Relaxed crystal structures

PdSiSe3 (C2/m), relaxed in rev-vdW-DF2:
{"group": "C2/m", "cell": {"a": 14.633, "b": 3.608, "c": 9.42, "beta": 105.82}, "sites": [["Pd", "4i", 0.1106, 0, 0.4712], ["Si", "4i", 0.4141, 0, 0.1934], ["Se", "4i", 0.1303, 0, 0.9671], ["Se", "4i", 0.3194, 0, 0.3536], ["Se", "4i", 0.4227, 0, 0.714]]}

BaTiSe3 (P63/mmc), relaxed in rev-vdW-DF2:
{"group": "P6_3/mmc", "cell": {"a": 7.012, "c": 5.957}, "sites": [["Ba", "2d", "1/3", "2/3", 0.75], ["Ti", "2a", 0, 0, 0], ["Se", "6h", 0.1714, 0.3428, 0.25]]}

BaZrSe3 (P63/mmc), relaxed in rev-vdW-DF2:
{"group": "P6_3/mmc", "cell": {"a": 7.141, "c": 6.326}, "sites": [["Ba", "2d", "1/3", "2/3", 0.75], ["Zr", "2a", 0, 0, 0], ["Se", "6h", 0.1755, 0.351, 0.25]]}

ZrSnSe3 (P21/m), relaxed in rev-vdW-DF2:
{"group": "P2_1/m", "cell": {"a": 7.033, "b": 3.857, "c": 10.135, "beta": 91.05}, "sites": [["Sn", "2e", 0.7348, 0.25, 0.4447], ["Zr", "2e", 0.092, 0.25, 0.8512], ["Se", "2e", 0.7656, 0.25, 0.9913], ["Se", "2e", 0.42, 0.25, 0.7204], ["Se", "2e", 0.0703, 0.25, 0.3075]]}

LaScSe3 (Cmcm), relaxed in rev-vdW-DF2:
{"group": "Cmcm", "cell": {"a": 4.003, "b": 12.692, "c": 9.794}, "sites": [["La", "4c", 0, 0.7467, 0.25], ["Sc", "4a", 0, 0, 0], ["Se", "4c", 0, 0.0734, 0.25], ["Se", "8f", 0, 0.36, 0.0565]]}

LaLuSe3 (Cmcm), relaxed in rev-vdW-DF2:
{"group": "Cmcm", "cell": {"a": 4.059, "b": 13.045, "c": 9.977}, "sites": [["La", "4c", 0, 0.7477, 0.25], ["Lu", "4a", 0, 0, 0], ["Se", "4c", 0, 0.0822, 0.25], ["Se", "8f", 0, 0.3573, 0.0604]]}

ScAlSe3 (C2/m), relaxed in rev-vdW-DF2:
{"group": "C2/m", "cell": {"a": 16.868, "b": 3.896, "c": 7.588, "beta": 102.24}, "sites": [["Al", "4i", 0.0866, 0, 0.8002], ["Sc", "4i", 0.3396, 0, 0.6838], ["Se", "4i", 0.1753, 0, 0.0901], ["Se", "4i", 0.4982, 0, 0.2527], ["Se", "4i", 0.1718, 0, 0.5756]]}

ScAlSe3 (Cmc21), relaxed in rev-vdW-DF2:
{"group": "Cmc2_1", "cell": {"a": 3.86, "b": 20.19, "c": 6.394}, "sites": [["Sc", "4a", 0, 0.6665, 0.229], ["Al", "4a", 0, 0.1159, 0.6524], ["Se", "4a", 0, 0.2233, 0.4772], ["Se", "4a", 0, 0.1056, 0.0213], ["Se", "4a", 0, 0.5612, 0.4997]]}

ScAlSe3 (C2/m), relaxed in rev-vdW-DF2:
{"group": "C2/m", "cell": {"a": 20.31, "b": 3.841, "c": 6.387, "beta": 90.72}, "sites": [["Sc", "4i", 0.833, 0, 0.0146], ["Al", "4i", 0.3857, 0, 0.5929], ["Se", "4i", 0.2772, 0, 0.7547], ["Se", "4i", 0.395, 0, 0.2255], ["Se", "4i", 0.9388, 0, 0.7515]]}

BeHfSe3 (Cmc21), relaxed in rev-vdW-DF2:
{"group": "Cmc2_1", "cell": {"a": 3.701, "b": 19.964, "c": 6.153}, "sites": [["Hf", "4a", 0, 0.6583, 0.229], ["Be", "4a", 0, 0.1166, 0.6089], ["Se", "4a", 0, 0.2222, 0.4645], ["Se", "4a", 0, 0.1119, 0.9706], ["Se", "4a", 0, 0.5601, 0.4946]]}

YAlSe3 (C2/m), relaxed in rev-vdW-DF2:
{"group": "C2/m", "cell": {"a": 17.385, "b": 4.038, "c": 7.81, "beta": 101.98}, "sites": [["Al", "4i", 0.0889, 0, 0.7984], ["Y", "4i", 0.3431, 0, 0.6889], ["Se", "4i", 0.1744, 0, 0.0779], ["Se", "4i", 0.4903, 0, 0.2505], ["Se", "4i", 0.1714, 0, 0.58]]}

ScAlSe3 (C2/m), relaxed in r2SCAN+rVV10:
{"group": "C2/m", "cell": {"a": 20.44, "b": 3.838, "c": 6.395, "beta": 90.51}, "sites": [["Sc", "4i", 0.8336, 0, 0.0198], ["Al", "4i", 0.3854, 0, 0.5982], ["Se", "4i", 0.2791, 0, 0.7614], ["Se", "4i", 0.393, 0, 0.2341], ["Se", "4i", 0.9375, 0, 0.752]]}

ScAlSe3 (Pm), relaxed in rev-vdW-DF2:
{"group": "Pm", "cell": {"a": 10.419, "b": 3.857, "c": 6.404, "beta": 97.33}, "sites": [["Sc", "1b", 0.8382, 0.5, 0.196], ["Sc", "1a", 0.1647, 0, 0.7643], ["Al", "1a", 0.7409, 0, 0.6018], ["Al", "1b", 0.2627, 0.5, 0.21], ["Se", "1a", 0.9497, 0, 0.4676], ["Se", "1a", 0.7184, 0, 0.9646], ["Se", "1b", 0.634, 0.5, 0.4273], ["Se", "1b", 0.0533, 0.5, 0.9898], ["Se", "1b", 0.2847, 0.5, 0.583], ["Se", "1a", 0.3691, 0, 0.0782]]}

ScAlSe3 (R3m), relaxed in rev-vdW-DF2:
{"group": "R3m", "cell": {"a": 3.866, "c": 28.198}, "sites": [["Sc", "3a", 0, 0, 0.5101], ["Al", "3a", 0, 0, 0.7028], ["Se", "3a", 0, 0, -0.0012], ["Se", "3a", 0, 0, 0.7858], ["Se", "3a", 0, 0, 0.2259]]}
